Relaxed structures: Hg0.5Zn0.5Se/In0.4375Al0.5625P on In0.25Ga0.75As(110)

Each layer is strained to the substrate's lattice, and an alloy is one quasirandom cell.

Bulk In0.4375Al0.5625P, strained in its (110) plane (9 Al, 7 In and 16 P atoms), relaxed in r2SCAN+rVV10:
32
Lattice="8.1459 0 0 0 11.52 0 0 0 7.8766" pbc="T T T"
In 4.109 0.033 0.947
P 2.138 4.308 0.88
Al 4.107 5.687 0.949
In 8.114 5.684 0.947
P 6.108 9.976 0.884
In 8.109 0.033 0.95
P 6.008 4.198 0.984
P 2.038 10.092 0.988
P 8.033 1.481 3.047
In 2.052 2.887 3.003
Al 6.093 2.888 3.001
P 4.074 7.006 2.96
In 2.058 8.597 3.016
In 6.091 8.591 3.013
P 4.187 1.456 3.057
P 0.003 7.095 3.058
P 6.109 4.331 4.925
P 2.042 10.3 4.927
Al 4.1 0.047 4.955
Al 8.114 0.06 4.957
P 2.034 4.44 5.033
Al 4.102 5.699 4.951
Al 8.115 5.706 4.956
P 6.098 10.185 5.035
P 4.073 1.568 6.781
P 8.145 1.592 6.797
Al 2.053 2.907 6.845
Al 6.093 2.896 6.846
P 8.035 7.211 6.78
In 2.056 8.598 6.836
Al 6.095 8.607 6.841
P 4.188 7.121 6.877

A superlattice of the two layers (18 Al, 16 Hg, 14 In, 32 P, 32 Se and 16 Zn atoms), relaxed in r2SCAN:
128
Lattice="8.1459 0 0 0 11.52 0 0 0 32.7983" pbc="T T T"
Hg 8.076 0.209 0.816
Hg 8.086 5.887 0.772
Hg 4.09 5.957 0.811
Zn 4.104 0.04 0.886
Se 6.087 4.103 1.007
Se 2.032 4.183 1.025
Se 6.006 9.928 1.064
Se 2.12 10.117 1.077
Se 8.05 7.212 3.1
Se 4.122 1.004 3.188
Hg 2.127 2.696 3.246
Zn 6.082 8.609 3.212
Se 0.006 1.135 3.328
Hg 6.092 2.764 3.327
Se 4.217 7.049 3.275
Hg 2.115 8.648 3.305
Se 2.146 4.351 5.292
Hg 8.081 5.787 5.298
Se 6.107 9.925 5.316
Zn 4.098 5.771 5.355
Zn 4.129 11.365 5.351
Zn 8.085 11.36 5.376
Se 5.967 4.227 5.507
Se 2.039 10.106 5.501
Se 8.041 1.33 7.305
Se 4.072 7.222 7.328
Se 4.222 1.166 7.432
Zn 6.076 2.735 7.44
Hg 2.128 2.767 7.41
Se 0.009 7.362 7.426
Zn 2.083 8.638 7.441
Zn 6.077 8.62 7.419
Se 6.053 4.045 9.49
Hg 8.036 5.762 9.502
Se 2.142 9.987 9.457
Zn 4.122 11.368 9.509
Hg 8.065 11.449 9.545
Se 2.009 4.195 9.608
Hg 4.069 5.835 9.588
Se 5.98 9.814 9.576
Se 4.125 0.999 11.681
Se 8.052 7.277 11.669
Hg 2.146 2.711 11.784
Hg 6.087 2.804 11.829
Hg 2.117 8.728 11.78
Zn 6.082 8.66 11.761
Se 0.011 1.158 11.887
Se 4.218 7.117 11.91
Se 2.162 4.358 13.825
Hg 8.11 5.782 13.806
Zn 4.122 11.361 13.841
Se 6.112 9.931 13.881
Zn 8.104 11.372 13.937
Se 5.989 4.245 14.027
Zn 4.107 5.773 13.953
Se 2.047 10.072 14.053
Se 4.188 1.352 15.788
Se 8.046 1.437 15.831
Se 4.087 7.147 16.038
Se 0.008 7.316 15.998
Zn 6.089 8.669 16.018
Zn 6.07 2.907 16.094
Hg 2.093 2.997 16.129
Zn 2.078 8.672 16.076
P 6.103 9.995 17.919
P 2.043 10.071 17.92
P 5.993 4.254 18.027
In 4.105 11.502 18.038
In 8.113 11.499 18.03
P 2.132 4.461 18.077
Al 4.117 5.733 18.075
In 8.08 5.717 18.089
Al 6.089 2.955 20.034
P 4.082 7.095 20.031
In 2.057 8.67 20.015
P 4.181 1.517 20.075
P 8.031 1.538 20.055
In 2.046 2.937 20.1
P 8.14 7.185 20.143
In 6.09 8.675 20.071
P 2.039 10.369 21.942
Al 4.095 0.118 21.992
Al 8.112 0.133 21.984
P 6.107 4.387 21.971
Al 4.102 5.762 22
Al 8.11 5.77 22.019
P 2.031 4.509 22.115
P 6.095 10.266 22.092
P 4.068 1.631 23.829
P 8.144 1.66 23.827
P 8.03 7.285 23.831
Al 2.051 2.971 23.914
Al 6.089 2.957 23.891
P 4.185 7.196 23.909
In 2.052 8.67 23.86
Al 6.09 8.682 23.894
P 2.136 4.375 25.821
Al 4.103 5.755 25.844
P 6.103 10.041 25.825
In 4.105 0.103 25.887
In 8.105 0.1 25.855
P 6.003 4.268 25.898
In 8.11 5.75 25.865
P 2.033 10.159 25.898
P 4.069 7.07 27.841
P 8.027 1.569 27.938
Al 6.085 2.967 27.919
In 2.053 8.659 27.925
P 4.183 1.535 28.001
In 2.05 2.966 27.952
P 0.002 7.145 27.981
In 6.09 8.649 27.957
Al 8.109 0.136 29.83
Al 4.095 5.758 29.818
P 2.035 10.407 29.808
Al 4.097 0.137 29.913
P 6.095 4.387 29.864
Al 8.112 5.758 29.883
P 2.041 4.492 30.018
P 6.1 10.287 29.959
P 8.142 1.657 31.642
P 4.177 7.333 31.585
P 8.028 7.358 31.619
Al 6.07 2.871 31.735
In 2.036 8.709 31.691
P 4.074 1.525 31.837
Al 2.072 2.89 31.79
Al 6.092 8.721 31.754
